Relaxed structures: P63/mmc Nb2AlC(0001) on F-43m AlAs(110)

11 cells of Nb2AlC(0001) on 4 of AlAs(110), with [5-4-10] along [1-10]; the film is strained by +3.0% and −3.4% in the plane and +0.4% along its normal. The learned potential PET-MAD placed the film on the substrate, for up to three pairs of terminations. DFT then relaxed up to 6 Å on each side of the interface, with the rest of the substrate held and the rest of the film rigid, and the same atoms of each slab alone.

The interface (58 Al, 36 As, 22 C and 44 Nb atoms), relaxed in r2SCAN+rVV10:
160
Lattice="8.0146 0 0 0 11.3344 0 0 0 43.2" pbc="T T F"
As 2 4.08 6.508
As 6.007 4.08 6.508
As 2 9.747 6.508
As 6.007 9.747 6.508
Al 4.004 5.238 7.187
Al 8.011 5.238 7.187
Al 4.004 10.906 7.187
Al 8.011 10.906 7.187
Al 2.004 2.849 8.63
Al 6.012 2.849 8.63
Al 2.004 8.516 8.63
Al 6.012 8.516 8.63
As -0.001 1.425 8.743
As 4.007 1.425 8.743
As -0.001 7.093 8.743
As 4.007 7.093 8.743
As 2.005 4.222 10.706
As 6.012 4.222 10.706
Al 0.002 5.653 10.746
Al 4.009 5.653 10.746
As 2.005 9.889 10.706
As 6.012 9.889 10.706
Al 0.002 11.32 10.746
Al 4.009 11.32 10.746
As 0 1.417 12.729
As 4.007 1.417 12.729
Al 2.004 2.834 12.729
Al 6.011 2.834 12.729
As 0 7.084 12.729
As 4.007 7.084 12.729
Al 2.004 8.501 12.729
Al 6.011 8.501 12.729
Al 0 0 14.732
Al 4.007 0 14.732
As 2.004 4.25 14.732
As 6.011 4.25 14.732
Al 0 5.667 14.732
Al 4.007 5.667 14.732
As 2.004 9.918 14.732
As 6.011 9.918 14.732
As 0 1.417 16.736
As 4.007 1.417 16.736
Al 2.004 2.834 16.736
Al 6.011 2.834 16.736
As 0 7.084 16.736
As 4.007 7.084 16.736
Al 2.004 8.501 16.736
Al 6.011 8.501 16.736
Al 0.042 0.015 18.698
Al 3.975 5.657 18.733
As 1.956 9.885 18.722
As 6.034 9.977 18.704
Al 3.969 11.273 18.678
As 5.98 4.229 18.802
As 1.983 4.263 18.784
Al 7.969 5.666 18.765
As 0.202 1.445 20.643
As 3.884 7.259 20.583
As 4.043 1.312 20.652
Al 6.093 2.643 20.701
Al 5.93 8.597 20.7
As 7.845 7.045 20.806
Al 1.807 8.544 20.766
Al 2.202 2.932 20.858
Al 3.839 0.309 22.851
Al 0.197 0.514 22.879
Al 4.021 6.836 22.928
As 1.787 9.794 22.904
As 2.876 4.053 23.002
Al 6.946 6.168 22.954
As 5.879 9.553 22.994
As 6.207 3.036 23.094
Nb 7.858 9.711 24.949
Nb 2.07 0.383 25.023
Nb 4.235 2.528 24.978
Nb 1.307 3.524 25.041
Nb 5.702 7.653 24.991
Nb 7.144 1.523 25.092
Nb 6.408 4.584 25.122
Nb 3.456 5.561 25.143
Nb 0.605 6.619 25.116
Nb 2.759 8.662 25.059
Nb 4.964 10.745 25.135
C 3.757 0.785 26.299
C 0.858 1.79 26.288
C 5.91 2.859 26.34
C 2.999 3.824 26.325
C 0.127 4.907 26.307
C 5.2 5.939 26.317
C 2.325 6.957 26.341
C 7.415 7.989 26.266
C 4.49 9.014 26.294
C 1.571 10.053 26.296
C 6.688 11.076 26.285
Nb 0.375 0.071 27.531
Nb 2.555 2.118 27.549
Nb 1.104 8.336 27.544
Nb 6.22 9.348 27.541
Nb 5.469 1.116 27.567
Nb 7.666 3.169 27.561
Nb 4.723 4.197 27.572
Nb 1.819 5.23 27.585
Nb 6.925 6.277 27.565
Nb 4.034 7.299 27.559
Nb 3.288 10.384 27.562
Al 2.122 0.414 29.799
Al 7.222 1.445 29.799
Al 4.308 2.475 29.799
Al 1.393 3.506 29.799
Al 6.494 4.536 29.799
Al 3.579 5.567 29.799
Al 0.665 6.597 29.799
Al 5.765 7.627 29.799
Al 2.85 8.658 29.799
Al 7.951 9.688 29.799
Al 5.036 10.719 29.799
Nb 0.406 0.079 32.038
Nb 5.506 1.109 32.038
Nb 2.592 2.14 32.038
Nb 7.692 3.17 32.038
Nb 4.778 4.2 32.038
Nb 1.863 5.231 32.038
Nb 6.963 6.261 32.038
Nb 4.049 7.292 32.038
Nb 1.135 8.322 32.038
Nb 6.235 9.352 32.038
Nb 3.321 10.383 32.038
C 3.791 0.767 33.294
C 0.876 1.797 33.294
C 5.976 2.828 33.294
C 3.062 3.858 33.294
C 0.148 4.888 33.294
C 5.248 5.919 33.294
C 2.333 6.949 33.294
C 7.434 7.98 33.294
C 4.519 9.01 33.294
C 1.605 10.04 33.294
C 6.705 11.071 33.294
Nb 2.079 0.425 34.534
Nb 7.179 1.455 34.534
Nb 4.264 2.486 34.534
Nb 1.35 3.516 34.534
Nb 6.45 4.546 34.534
Nb 3.536 5.577 34.534
Nb 0.621 6.607 34.534
Nb 5.721 7.637 34.534
Nb 2.807 8.668 34.534
Nb 7.907 9.698 34.534
Nb 4.993 10.729 34.534
Al 0.363 0.096 36.756
Al 5.464 1.127 36.756
Al 2.549 2.157 36.756
Al 7.649 3.188 36.756
Al 4.735 4.218 36.756
Al 1.821 5.248 36.756
Al 6.921 6.279 36.756
Al 4.006 7.309 36.756
Al 1.092 8.339 36.756
Al 6.192 9.37 36.756
Al 3.278 10.4 36.756

The strained slab of P63/mmc Nb2AlC(0001) alone (22 Al, 22 C and 44 Nb atoms), relaxed in r2SCAN+rVV10:
88
Lattice="8.0146 0 0 0 11.3344 0 0 0 25.6" pbc="T T F"
Nb 1.968 0.514 6.961
Nb 7.068 1.544 6.961
Nb 4.154 2.575 6.962
Nb 1.24 3.605 6.961
Nb 6.34 4.635 6.961
Nb 3.426 5.666 6.961
Nb 0.511 6.696 6.962
Nb 5.611 7.726 6.962
Nb 2.697 8.756 6.961
Nb 7.798 9.787 6.961
Nb 4.883 10.818 6.961
C 3.669 0.848 8.15
C 0.754 1.878 8.15
C 5.855 2.909 8.15
C 2.94 3.939 8.15
C 0.026 4.969 8.15
C 5.126 5.999 8.15
C 2.212 7.03 8.15
C 7.312 8.061 8.15
C 4.397 9.091 8.15
C 1.483 10.121 8.15
C 6.583 11.152 8.15
Nb 0.271 0.15 9.415
Nb 5.371 1.181 9.415
Nb 2.456 2.211 9.415
Nb 7.556 3.241 9.415
Nb 4.642 4.272 9.415
Nb 1.728 5.302 9.415
Nb 6.828 6.333 9.415
Nb 3.914 7.363 9.415
Nb 0.999 8.393 9.415
Nb 6.099 9.424 9.415
Nb 3.185 10.454 9.415
Al 2.021 0.489 11.661
Al 7.121 1.52 11.661
Al 4.207 2.55 11.661
Al 1.293 3.58 11.661
Al 6.393 4.611 11.661
Al 3.478 5.641 11.661
Al 0.564 6.672 11.661
Al 5.664 7.702 11.661
Al 2.75 8.732 11.661
Al 7.85 9.763 11.661
Al 4.936 10.793 11.661
Nb 0.305 0.153 13.9
Nb 5.406 1.184 13.9
Nb 2.491 2.214 13.9
Nb 7.591 3.245 13.9
Nb 4.677 4.275 13.9
Nb 1.763 5.305 13.9
Nb 6.863 6.336 13.9
Nb 3.948 7.366 13.9
Nb 1.034 8.397 13.9
Nb 6.134 9.427 13.9
Nb 3.22 10.457 13.9
C 3.69 0.841 15.156
C 0.775 1.872 15.156
C 5.876 2.902 15.156
C 2.961 3.933 15.156
C 0.047 4.963 15.156
C 5.147 5.993 15.156
C 2.233 7.024 15.156
C 7.333 8.054 15.156
C 4.418 9.085 15.156
C 1.504 10.115 15.156
C 6.604 11.145 15.156
Nb 1.978 0.499 16.396
Nb 7.078 1.53 16.396
Nb 4.164 2.56 16.396
Nb 1.249 3.591 16.396
Nb 6.349 4.621 16.396
Nb 3.435 5.651 16.396
Nb 0.521 6.682 16.396
Nb 5.621 7.712 16.396
Nb 2.706 8.742 16.396
Nb 7.807 9.773 16.396
Nb 4.892 10.803 16.396
Al 0.263 0.171 18.618
Al 5.363 1.201 18.618
Al 2.449 2.232 18.618
Al 7.549 3.262 18.618
Al 4.634 4.293 18.618
Al 1.72 5.323 18.618
Al 6.82 6.353 18.618
Al 3.906 7.384 18.618
Al 0.991 8.414 18.618
Al 6.092 9.444 18.618
Al 3.177 10.475 18.618
